Relaxed structures from a DFT study of interstitial H in amorphous In-Zn oxide (In:Zn = 2:1)

They can include metastable forms and reference structures, such as a clean host or a free molecule. Learned potentials proposed many of the starting structures, and made any amorphous part.

A periodic cell (HIn48O96Zn24, charge +1), relaxed in HSE06:
169
Lattice="12.9793 0 0 0 12.9793 0 0 0 12.9793" pbc="T T T"
O 10.551 5.168 0.088
In 7.403 1.583 0.235
Zn 10.339 3.261 0.401
In 12.565 11.008 0.449
O 0.353 1.755 0.536
In 4.289 7.632 0.531
O 10.931 12.466 0.547
O 4.716 5.603 0.633
In 10.346 8.663 0.583
Zn 7.738 6.854 0.709
O 2.195 7.02 0.698
O 12.074 7.26 0.778
Zn 7.13 9.955 0.811
O 8.997 10.448 0.797
O 5.312 1.358 0.905
O 8.53 3.069 1.021
In 2.674 4.922 1.086
O 6.305 8.189 1.058
O 3.988 9.656 1.128
Zn 1.92 0.56 1.275
O 7.752 0.136 1.737
In 5.69 12.383 1.821
Zn 0.68 7.407 1.941
O 11.522 9.839 1.86
O 0.791 12.012 1.912
In 0.284 3.177 2.02
O 9.336 7.412 1.955
In 2.318 10.499 1.99
O 11.213 3.734 2.216
In 10.874 5.935 2.205
In 9.681 11.995 2.237
O 3.526 12.418 2.228
O 7.354 5.739 2.453
O 2.173 2.048 2.555
Zn 8.336 4.088 2.619
O 1.112 5.038 2.591
In 4.257 2.03 2.733
In 5.368 5.661 2.724
O 6.441 10.616 2.698
O 3.957 4.139 2.849
O 4.019 7.264 2.936
In 5.105 9.069 2.92
O 1.203 9.003 3.045
O 9.892 0.875 3.393
O 12.229 7.048 3.469
Zn 12.842 12.78 3.497
O 5.696 0.753 3.605
O 12.723 1.819 3.64
In 12.103 9.367 3.744
In 7.769 0.954 3.839
In 8.38 7.14 3.898
O 11.421 11.566 3.925
In 10.802 2.625 4.044
O 9.654 5.449 3.984
O 3.541 10.174 3.994
O 8.574 11.773 4.048
Zn 3.183 12.285 4.117
O 8.269 3.014 4.226
Zn 2.612 8.195 4.275
O 6.5 8.205 4.277
In 0.431 5.641 4.497
In 7.469 10.147 4.555
O 9.179 8.938 4.697
In 1.454 2.089 4.818
O 5.717 5.015 4.752
O 1.343 12.91 4.848
O 3.638 2.175 4.868
O 11.918 4.228 5.088
In 3.806 4.276 5.105
In 10.121 12.491 5.307
O 1.724 4.187 5.419
Zn 7.517 4.389 5.411
O 1.442 7.149 5.624
O 3.978 8.171 5.816
O 12.039 9.26 5.766
O 10.741 1.471 5.938
O 7.725 6.327 5.889
In 5.666 6.903 5.924
O 8.079 0.588 6.011
In 10.363 5.168 6.035
O 3.595 12.285 6.008
In 4.09 10.232 6.115
O 6.259 10.662 6.184
Zn 4.314 1.134 6.315
In 10.126 9.134 6.532
O 4.146 5.519 6.826
Zn 0.51 8.568 6.77
In 1.52 12.135 6.805
H 2.725 3.152 6.868
O 10.218 7.025 6.927
O 8.81 4.007 6.962
Zn 2.866 6.975 7.013
O 1.907 10.071 7.009
O 9.948 11.214 6.961
Zn 6.82 12.521 7.021
O 0.855 2.237 7.057
In 9.116 1.969 7.226
Zn 12.116 1.403 7.308
Zn 0.633 4.26 7.284
O 3.459 2.797 7.385
Zn 8.125 7.103 7.64
O 12.671 12.556 7.681
O 5.371 0.662 7.802
O 11.792 4.732 7.89
O 6.055 7.586 7.88
O 8.499 9.116 8.03
In 6.434 9.665 8.204
O 4.402 10.393 8.248
O 0.055 7.692 8.476
O 6.202 3.835 8.639
O 1.955 4.943 8.604
O 2.364 12.91 8.64
O 10.814 1.909 8.699
In 4.124 4.425 8.714
In 11.182 6.643 8.73
In 9.114 11.223 8.834
O 7.066 11.611 8.764
O 8.053 1.357 8.903
In 2.068 1.978 8.868
Zn 8.02 4.465 8.852
O 2.991 7.773 8.87
In 2.493 9.796 9.071
In 4.324 12.312 9.144
In 6.104 1.932 9.428
O 8.704 6.337 9.38
Zn 1.412 6.589 9.433
O 10.567 8.51 9.55
In 12.502 12.175 9.648
In 11.539 3.551 9.767
O 0.614 10.377 9.766
In 4.904 7.536 9.864
O 3.806 2.489 9.981
O 10.451 12.337 10.077
O 0.527 2.583 10.156
O 9.273 3.726 10.197
O 6.442 8.836 10.226
In 8.536 8.423 10.331
In 9.464 1.495 10.409
O 4.609 5.587 10.387
In 12.341 8.903 10.426
O 11.461 5.52 10.526
O 5.454 0.239 10.631
O 3.355 11.034 10.656
O 8.479 10.539 10.76
O 0.651 7.379 11.143
Zn 6.925 11.918 11.088
In 9.252 5.493 11.42
O 6.256 2.677 11.619
O 3.853 8.393 11.597
O 0.041 12.461 11.61
Zn 1.93 11.867 11.667
O 8.347 0.308 11.782
O 10.92 2.272 11.754
In 5.581 4.629 11.947
In 4.379 1.612 11.975
In 1.499 2.667 11.988
O 11.357 9.922 12.03
In 9.759 11.517 12.038
O 9.162 7.612 12.13
Zn 4.49 10.244 12.11
O 7.351 5.59 12.24
Zn 1.907 8.392 12.242
O 2.56 0.658 12.322
In 12.494 5.885 12.303
Zn 11.957 0.869 12.547
O 3.353 3.408 12.69
O 6.008 11.258 12.776
O 1.487 10.204 12.909
O 0.795 4.418 12.952

A periodic cell (HIn48O96Zn24, charge -1), relaxed in r2SCAN:
169
Lattice="12.9793 0 0 0 12.9793 0 0 0 12.9793" pbc="T T T"
In 7.426 1.592 0.259
Zn 10.337 3.23 0.387
In 4.309 7.609 0.449
O 0.409 1.701 0.534
O 2.227 6.952 0.544
In 12.539 10.936 0.492
O 4.752 5.606 0.629
In 10.304 8.602 0.597
O 10.897 12.444 0.64
Zn 7.641 6.779 0.746
Zn 7.146 9.933 0.768
O 8.993 10.428 0.829
O 5.329 1.365 0.947
O 12.093 7.152 0.853
O 8.528 3.128 1.035
In 2.722 4.867 0.98
O 6.305 8.195 1.025
O 3.979 9.623 1.084
Zn 1.919 0.486 1.319
In 5.624 12.318 1.725
O 7.691 0.132 1.764
Zn 0.79 7.235 1.873
O 9.291 7.277 1.929
O 11.489 9.758 1.888
In 0.379 3.184 1.979
In 2.3 10.432 2.024
O 0.754 11.934 1.951
O 11.295 3.7 2.117
O 3.463 12.322 2.126
In 10.843 5.824 2.181
In 9.603 12.03 2.291
O 1.05 5.194 2.515
O 7.195 5.757 2.505
O 2.173 2.007 2.558
O 6.432 10.582 2.646
Zn 8.15 4.035 2.671
O 3.85 4.082 2.665
In 4.282 2.068 2.791
In 5.205 5.584 2.835
O 3.932 7.266 2.921
In 5.085 9.033 2.876
O 1.176 8.825 3.001
O 9.649 1.104 3.457
Zn 12.823 12.729 3.509
O 5.452 0.472 3.631
O 12.74 1.785 3.578
O 11.966 6.961 3.634
In 12.063 9.122 3.701
O 11.23 11.726 3.823
In 7.531 0.942 3.885
O 9.481 5.166 3.913
In 8.304 7.063 3.884
In 10.89 2.641 3.986
O 7.236 3.018 4.04
O 3.523 10.17 3.955
O 8.447 11.847 4.09
Zn 3.421 12.367 4.065
Zn 2.6 8.149 4.255
O 6.433 8.21 4.306
In 0.4 5.665 4.495
O 9.146 8.936 4.505
In 7.404 10.15 4.528
In 1.442 2.077 4.831
O 1.321 12.894 4.809
O 3.614 2.143 4.872
O 5.392 5.056 4.893
O 11.89 4.205 4.991
In 10.02 12.621 5.304
O 1.619 4.224 5.42
Zn 7.288 4.335 5.434
O 1.361 7.209 5.635
In 3.689 4.138 5.661
O 12.02 9.386 5.713
O 7.6 6.268 5.825
O 3.893 8.211 5.82
In 5.547 6.925 5.949
O 8.05 0.684 6.035
O 10.744 1.552 5.95
In 10.339 5.149 5.979
O 3.583 12.315 5.983
In 4.062 10.273 6.101
O 6.229 10.71 6.18
Zn 4.292 1.166 6.393
In 10.044 9.236 6.363
O 10.078 7.117 6.684
Zn 0.458 8.659 6.748
In 1.473 12.133 6.749
O 8.721 4.021 6.884
O 9.883 11.272 6.899
O 0.799 2.249 7.007
Zn 2.752 7.112 7.037
O 1.883 10.073 7.002
O 4.031 5.677 7.099
Zn 6.925 12.538 7.106
Zn 12.1 1.371 7.321
In 9.139 2.025 7.28
Zn 0.55 4.275 7.265
O 3.63 2.865 7.376
Zn 8.045 7.125 7.533
O 11.744 5.021 7.684
O 12.641 12.536 7.705
O 5.406 0.607 7.819
O 8.42 9.094 7.833
O 6.003 7.624 7.878
In 6.433 9.72 8.185
O 4.382 10.384 8.257
In 11.037 6.888 8.498
O 12.976 7.8 8.465
O 2.372 12.889 8.556
O 10.836 1.931 8.736
In 2.159 2.008 8.67
O 6.198 3.913 8.707
In 4.055 4.403 8.83
O 1.781 4.774 8.778
O 7.239 11.591 8.786
O 8.03 1.394 8.909
Zn 8.028 4.49 8.854
O 2.879 7.782 8.901
In 9.332 11.045 8.882
In 2.443 9.831 9.091
In 4.295 12.317 9.159
O 8.712 6.428 9.27
O 10.482 8.916 9.346
In 6.071 1.96 9.405
Zn 1.31 6.544 9.399
In 12.664 12.451 9.749
In 4.864 7.538 9.802
O 0.613 10.482 9.83
O 3.822 2.406 9.993
In 11.869 3.29 10.006
O 0.608 1.839 10.134
O 10.53 12.347 10.127
O 9.213 3.757 10.239
H 11.542 5.375 10.234
O 6.412 8.863 10.213
In 8.486 8.421 10.321
In 9.434 1.509 10.418
In 12.294 8.967 10.368
O 4.521 5.62 10.46
O 11.198 6.258 10.536
O 5.499 0.199 10.623
O 3.347 11.053 10.677
O 8.492 10.511 10.813
Zn 6.98 11.897 10.998
O 0.62 7.398 11.106
In 9.189 5.508 11.419
O 3.851 8.425 11.533
O 6.291 2.638 11.618
O 8.352 0.289 11.806
O 10.903 2.156 11.815
Zn 1.922 11.786 11.761
O 0.029 12.369 11.795
In 1.564 2.501 11.917
In 5.534 4.569 11.949
In 4.433 1.525 11.99
O 9.104 7.616 12.123
O 11.325 9.841 12.064
Zn 4.513 10.241 12.077
In 9.78 11.522 12.065
O 7.285 5.608 12.218
Zn 1.91 8.386 12.165
In 12.55 5.852 12.285
O 2.62 0.566 12.373
O 3.421 3.377 12.561
Zn 11.95 0.81 12.682
O 6.023 11.248 12.737
O 0.856 4.314 12.895
O 1.474 10.127 12.938
O 10.601 5.111 12.95

A periodic cell (HIn48O96Zn24, charge -1), relaxed in HSE06:
169
Lattice="12.9793 0 0 0 12.9793 0 0 0 12.9793" pbc="T T T"
In 7.408 1.591 0.259
Zn 10.313 3.234 0.402
In 4.328 7.595 0.438
O 2.261 6.923 0.527
In 12.536 10.926 0.506
O 0.397 1.694 0.551
O 4.767 5.598 0.599
In 10.306 8.606 0.61
O 10.892 12.421 0.635
Zn 7.644 6.795 0.755
Zn 7.143 9.959 0.774
O 9.001 10.435 0.838
O 5.32 1.348 0.926
In 2.745 4.849 0.95
O 12.098 7.106 0.856
O 8.502 3.119 1.04
O 6.304 8.21 1.02
O 3.967 9.596 1.078
Zn 1.927 0.475 1.324
In 5.622 12.337 1.744
O 7.692 0.142 1.762
Zn 0.818 7.165 1.847
O 9.301 7.278 1.933
O 11.515 9.727 1.902
In 0.387 3.185 1.984
In 2.298 10.404 2.007
O 0.762 11.911 1.961
O 11.302 3.703 2.124
O 3.466 12.296 2.141
In 10.836 5.816 2.183
In 9.588 12.066 2.291
O 1.087 5.169 2.538
O 7.18 5.771 2.511
O 2.179 1.995 2.556
O 3.888 4.061 2.6
O 6.404 10.593 2.648
Zn 8.136 4.045 2.675
In 4.272 2.062 2.795
In 5.198 5.577 2.831
O 3.95 7.258 2.909
In 5.08 9.029 2.861
O 1.195 8.776 2.967
O 9.626 1.156 3.467
Zn 12.824 12.738 3.509
O 5.477 0.523 3.612
O 12.764 1.807 3.595
O 11.974 6.91 3.64
In 12.121 9.024 3.671
O 11.191 11.812 3.798
In 7.534 0.974 3.891
O 9.47 5.206 3.917
In 8.284 7.071 3.881
In 10.911 2.632 3.999
O 3.499 10.141 3.95
O 7.24 3.04 4.058
O 8.429 11.865 4.088
Zn 3.309 12.338 4.062
Zn 2.616 8.137 4.252
O 6.417 8.223 4.295
In 0.41 5.637 4.503
O 9.095 8.94 4.51
In 7.385 10.167 4.511
O 1.311 12.902 4.835
In 1.44 2.087 4.861
O 3.595 2.155 4.878
O 5.356 5.071 4.887
O 11.868 4.209 4.976
In 9.995 12.631 5.307
O 1.625 4.219 5.433
Zn 7.293 4.353 5.444
O 1.364 7.201 5.627
In 3.688 4.136 5.691
O 12.013 9.359 5.66
O 7.579 6.281 5.824
O 3.897 8.218 5.826
In 5.542 6.933 5.941
O 8.066 0.698 6.042
O 10.752 1.534 5.974
In 10.343 5.179 5.967
O 3.579 12.296 5.962
In 4.075 10.271 6.094
O 6.227 10.705 6.172
In 10.039 9.249 6.323
Zn 4.274 1.152 6.391
O 10.063 7.142 6.687
Zn 0.449 8.664 6.735
In 1.488 12.137 6.768
O 8.748 4.03 6.882
O 9.918 11.268 6.897
O 0.8 2.257 7.035
Zn 2.763 7.11 7.038
O 1.876 10.084 7.009
O 4.043 5.676 7.107
Zn 6.93 12.549 7.104
In 9.155 2.04 7.287
Zn 0.555 4.287 7.304
Zn 12.098 1.375 7.365
O 3.624 2.863 7.384
Zn 8.048 7.153 7.53
O 11.766 5.099 7.616
O 12.681 12.55 7.743
O 5.407 0.604 7.811
O 8.435 9.124 7.828
O 5.999 7.648 7.856
In 6.442 9.725 8.176
O 4.389 10.39 8.247
In 11.046 6.909 8.483
O 12.974 7.822 8.467
O 2.426 12.903 8.526
In 2.173 1.999 8.685
O 6.187 3.899 8.686
O 10.835 1.953 8.778
In 4.058 4.403 8.833
O 1.807 4.811 8.778
O 7.246 11.588 8.774
O 8.029 1.419 8.902
Zn 8.01 4.501 8.854
O 2.886 7.802 8.905
In 9.319 11.026 8.87
In 2.447 9.839 9.08
In 4.317 12.309 9.153
O 8.687 6.44 9.273
In 6.062 1.961 9.389
Zn 1.306 6.568 9.411
O 10.481 8.894 9.376
In 4.87 7.546 9.787
O 0.612 10.449 9.837
In 12.618 12.37 9.761
O 3.845 2.41 9.979
In 11.926 3.251 10.088
O 10.521 12.293 10.119
O 0.66 1.842 10.164
H 11.514 5.354 10.195
O 6.425 8.85 10.187
O 9.128 3.761 10.278
In 8.489 8.421 10.333
In 9.402 1.569 10.428
O 4.576 5.626 10.435
In 12.286 8.951 10.388
O 11.192 6.231 10.505
O 5.496 0.21 10.611
O 3.343 11.049 10.662
O 8.486 10.513 10.815
Zn 6.985 11.917 11.016
O 0.597 7.391 11.125
In 9.195 5.522 11.411
O 3.866 8.413 11.534
O 6.275 2.649 11.625
O 8.357 0.309 11.802
O 10.883 2.137 11.833
Zn 1.922 11.787 11.758
O 0.023 12.355 11.789
In 5.583 4.591 11.928
In 4.426 1.539 11.978
In 1.555 2.488 11.952
O 9.13 7.628 12.12
O 11.332 9.836 12.082
Zn 4.504 10.237 12.081
In 9.778 11.512 12.061
O 7.308 5.632 12.221
Zn 1.919 8.369 12.17
In 12.521 5.814 12.271
O 2.628 0.56 12.382
O 3.391 3.362 12.541
Zn 11.947 0.793 12.687
O 6.01 11.257 12.744
O 0.849 4.311 12.923
O 10.583 5.106 12.945
O 1.467 10.122 12.939

A periodic cell (HIn48O96Zn24, charge -1), relaxed in r2SCAN:
169
Lattice="12.9793 0 0 0 12.9793 0 0 0 12.9793" pbc="T T T"
O 10.556 5.187 0.029
In 7.359 1.621 0.277
Zn 10.217 3.318 0.396
O 0.317 1.829 0.485
In 12.543 11.021 0.489
O 4.756 5.527 0.644
O 2.124 6.915 0.614
O 12.088 7.236 0.6
In 4.234 7.565 0.556
In 10.324 8.664 0.551
O 10.878 12.462 0.71
Zn 7.125 9.931 0.838
O 5.237 1.375 0.913
Zn 7.677 6.801 0.928
O 8.969 10.435 0.853
O 8.409 3.164 1.111
In 2.732 4.839 1.116
O 6.287 8.176 1.068
O 4 9.616 1.124
Zn 1.893 0.549 1.193
O 7.723 0.146 1.757
Zn 0.625 7.506 1.785
O 11.529 9.765 1.846
In 5.674 12.353 1.808
O 9.307 7.393 1.95
In 2.329 10.507 1.949
O 0.775 12.031 1.922
In 0.2 2.993 2.129
In 10.885 5.891 2.075
O 11.142 3.674 2.206
O 3.517 12.403 2.225
O 0.947 4.925 2.283
In 9.612 11.964 2.321
O 2.079 1.936 2.589
O 7.269 5.749 2.635
Zn 8.348 4.132 2.749
O 6.469 10.598 2.726
In 4.191 1.966 2.778
O 3.884 4.047 2.782
In 5.275 5.54 2.885
O 3.998 7.223 2.88
In 5.133 9.038 2.911
O 1.175 9.01 2.955
O 12.221 7.02 3.324
O 9.824 0.874 3.46
Zn 12.801 12.691 3.521
O 5.669 0.69 3.615
O 12.621 1.712 3.716
In 12.08 9.317 3.737
In 7.71 0.96 3.892
O 11.34 11.516 3.932
O 9.663 5.426 3.976
In 8.402 7.126 4.011
O 3.534 10.12 3.968
In 10.723 2.638 4.086
O 8.517 11.776 4.124
Zn 3.157 12.268 4.112
Zn 2.64 8.182 4.161
O 8.216 3.026 4.337
In 0.455 5.608 4.313
O 6.484 8.188 4.331
In 7.485 10.105 4.626
In 1.434 2 4.836
O 3.581 2.027 4.845
O 1.299 12.786 4.829
O 5.575 4.901 4.927
O 9.203 8.897 4.873
O 11.927 4.226 5.021
O 1.678 4.197 5.306
O 1.483 7.138 5.339
In 10.097 12.52 5.359
Zn 7.434 4.369 5.543
In 3.759 4.053 5.595
O 3.926 8.154 5.841
O 12.076 9.199 5.75
O 10.708 1.518 5.988
O 7.655 6.311 5.958
In 5.592 6.892 6.032
O 3.58 12.248 5.979
O 8.063 0.619 6.056
In 10.402 5.126 6.077
In 4.059 10.215 6.118
O 6.259 10.664 6.226
Zn 4.276 1.081 6.396
Zn 0.633 8.536 6.591
In 10.241 9.149 6.746
In 1.452 12.113 6.834
O 0.849 2.184 6.905
O 8.807 4.052 7.029
O 4.057 5.638 7.032
Zn 2.68 7.009 7.013
O 10.188 6.963 7.005
O 1.885 10.034 7.017
O 9.814 11.22 6.963
Zn 6.85 12.504 7.048
Zn 0.695 4.233 7.147
Zn 12.109 1.465 7.344
In 9.096 2.008 7.285
O 3.772 2.808 7.309
Zn 8.166 7.092 7.694
O 12.578 12.575 7.666
O 5.401 0.566 7.839
O 11.876 4.709 7.837
O 6.064 7.658 7.946
O 0.68 7.095 7.966
In 6.413 9.73 8.225
O 4.364 10.384 8.248
O 8.505 9.1 8.284
O 2.431 -0.001 8.516
In 11.672 6.801 8.502
In 2.189 2.12 8.628
O 6.273 3.803 8.642
O 10.825 2.032 8.743
O 1.953 4.426 8.687
O 11.215 8.882 8.728
In 4.188 4.353 8.774
O 7.104 11.635 8.816
Zn 8.01 4.523 8.926
O 3.009 7.74 8.927
In 9.176 11.287 8.917
O 8.052 1.343 8.952
In 2.466 9.755 9.106
In 4.284 12.299 9.194
In 6.068 1.893 9.429
O 8.282 6.434 9.53
Zn 1.658 6.306 9.58
In 12.672 12.713 9.731
In 11.499 3.761 9.798
O 0.747 10.747 9.812
O 0.532 1.73 9.923
In 4.88 7.534 9.855
O 3.867 2.457 10.002
O 10.504 12.437 10.14
O 9.306 3.814 10.24
O 11.207 5.945 10.317
In 9.465 1.522 10.437
O 4.72 5.572 10.407
In 8.218 8.48 10.405
O 6.204 9.047 10.351
In 12.239 9.434 10.389
O 5.425 0.241 10.694
O 3.392 10.983 10.688
O 8.481 10.575 10.822
O 0.422 7.841 10.951
H 1.694 5.797 11.11
Zn 6.886 11.93 11.098
O 12.852 4.051 11.386
In 9.297 5.676 11.37
O 3.806 8.329 11.628
Zn 1.874 11.762 11.64
In 1.261 2.523 11.718
O 6.229 2.711 11.671
O 8.265 0.321 11.811
O 12.943 12.439 11.808
In 12.567 6.04 11.945
In 4.277 1.665 11.994
O 10.704 2.128 11.952
In 5.768 4.707 11.955
O 9.303 7.764 11.957
Zn 1.857 8.359 12.127
Zn 4.574 10.149 12.053
O 11.222 10.05 12.054
In 9.696 11.635 12.122
O 2.516 0.57 12.292
O 7.453 5.734 12.347
Zn 11.852 0.852 12.712
O 2.931 3.361 12.661
O 6.012 11.231 12.806
O 1.452 10.155 12.916

A periodic cell (HIn48O96Zn24, charge -1), relaxed in HSE06:
169
Lattice="12.9793 0 0 0 12.9793 0 0 0 12.9793" pbc="T T T"
O 10.528 5.18 0.036
In 7.342 1.618 0.278
Zn 10.192 3.319 0.411
O 0.312 1.836 0.491
In 10.328 8.653 0.542
In 12.543 11.01 0.485
O 4.757 5.54 0.618
O 2.141 6.912 0.617
O 12.091 7.2 0.565
In 4.242 7.565 0.556
O 10.872 12.431 0.717
Zn 7.127 9.944 0.846
O 5.224 1.358 0.907
Zn 7.667 6.799 0.934
O 8.98 10.436 0.858
O 8.385 3.144 1.127
In 2.747 4.84 1.091
O 6.285 8.184 1.071
O 3.992 9.601 1.13
Zn 1.904 0.537 1.199
O 7.711 0.155 1.765
Zn 0.616 7.492 1.766
O 11.568 9.715 1.819
In 5.665 12.359 1.814
O 9.315 7.385 1.945
In 2.326 10.492 1.941
O 0.776 12.014 1.923
In 0.225 2.987 2.135
In 10.878 5.883 2.063
O 11.164 3.674 2.219
O 3.517 12.363 2.224
O 0.991 4.893 2.297
In 9.581 11.999 2.31
O 2.096 1.911 2.603
O 7.249 5.755 2.644
O 3.922 4.031 2.709
O 6.454 10.604 2.729
In 4.198 1.973 2.788
Zn 8.317 4.125 2.756
In 5.263 5.542 2.887
O 4.011 7.223 2.877
O 1.178 9.004 2.945
In 5.135 9.037 2.904
O 12.234 6.987 3.294
O 9.807 0.898 3.472
Zn 12.816 12.683 3.53
O 5.666 0.699 3.603
O 12.651 1.719 3.725
In 12.103 9.316 3.711
In 7.699 0.973 3.901
O 11.331 11.524 3.916
O 9.642 5.434 3.982
In 8.385 7.125 4.011
O 3.541 10.097 3.976
In 10.767 2.625 4.088
O 8.513 11.777 4.115
Zn 3.151 12.246 4.108
Zn 2.649 8.175 4.159
O 8.133 3.03 4.337
In 0.458 5.596 4.305
O 6.478 8.196 4.325
In 7.475 10.109 4.615
In 1.453 2 4.851
O 3.587 2.059 4.859
O 5.523 4.933 4.932
O 9.161 8.888 4.896
O 1.304 12.794 4.853
O 11.907 4.242 5.021
O 1.678 4.2 5.312
O 1.482 7.131 5.326
In 10.084 12.513 5.346
Zn 7.407 4.376 5.545
In 3.747 4.063 5.643
O 12.061 9.17 5.708
O 3.925 8.156 5.86
O 10.713 1.499 5.989
O 7.632 6.307 5.961
In 5.582 6.9 6.039
O 3.595 12.234 5.964
O 8.08 0.618 6.057
In 10.382 5.139 6.063
In 4.072 10.211 6.117
O 6.265 10.654 6.221
Zn 4.257 1.074 6.414
Zn 0.628 8.543 6.571
In 10.244 9.153 6.729
In 1.472 12.113 6.842
O 0.859 2.196 6.916
O 8.816 4.042 7.023
Zn 2.677 7.011 7.021
O 10.189 6.968 6.998
O 1.884 10.04 7.024
O 9.844 11.22 6.965
Zn 6.855 12.503 7.043
O 4.059 5.642 7.066
Zn 0.701 4.235 7.168
Zn 12.119 1.454 7.349
In 9.11 2.006 7.284
O 3.774 2.812 7.329
Zn 8.164 7.105 7.692
O 12.618 12.582 7.693
O 5.418 0.572 7.841
O 11.872 4.733 7.83
O 0.68 7.098 7.95
O 6.062 7.678 7.938
In 6.424 9.737 8.222
O 4.375 10.392 8.243
O 8.518 9.106 8.29
O 2.491 0.016 8.467
In 11.675 6.82 8.482
In 2.201 2.116 8.639
O 10.833 2.044 8.75
O 6.268 3.803 8.683
O 1.964 4.434 8.707
O 11.249 8.896 8.703
In 4.191 4.35 8.798
O 7.133 11.631 8.797
Zn 8.015 4.519 8.932
In 9.187 11.272 8.912
O 8.066 1.393 8.964
O 3.002 7.759 8.95
In 2.475 9.772 9.101
In 4.305 12.299 9.189
In 6.069 1.891 9.432
O 8.284 6.44 9.528
Zn 1.653 6.313 9.582
In 12.666 12.702 9.748
In 11.453 3.81 9.758
In 4.878 7.546 9.849
O 0.753 10.75 9.814
O 0.59 1.672 9.939
O 3.875 2.46 10.005
O 10.501 12.432 10.132
O 9.321 3.834 10.252
O 11.206 5.985 10.304
O 6.215 9.036 10.329
In 9.478 1.516 10.443
O 4.726 5.591 10.406
In 8.217 8.484 10.397
In 12.25 9.436 10.379
O 5.427 0.249 10.684
O 3.395 10.99 10.674
O 8.491 10.577 10.816
O 0.438 7.86 10.935
Zn 6.892 11.944 11.122
H 1.596 5.782 11.15
O 12.79 4.023 11.346
In 9.303 5.697 11.375
O 3.822 8.328 11.636
Zn 1.877 11.768 11.642
In 1.221 2.529 11.72
O 6.202 2.723 11.696
O 8.265 0.318 11.82
O 12.931 12.43 11.817
In 5.781 4.724 11.944
In 12.585 6.032 11.906
O 9.294 7.779 11.95
In 4.261 1.676 11.994
O 10.65 2.078 12.004
O 11.23 10.043 12.042
Zn 1.867 8.357 12.13
Zn 4.556 10.157 12.067
In 9.701 11.622 12.118
O 2.524 0.565 12.303
O 7.462 5.732 12.345
O 2.885 3.363 12.642
Zn 11.846 0.84 12.74
O 6.005 11.233 12.814
O 1.455 10.16 12.918
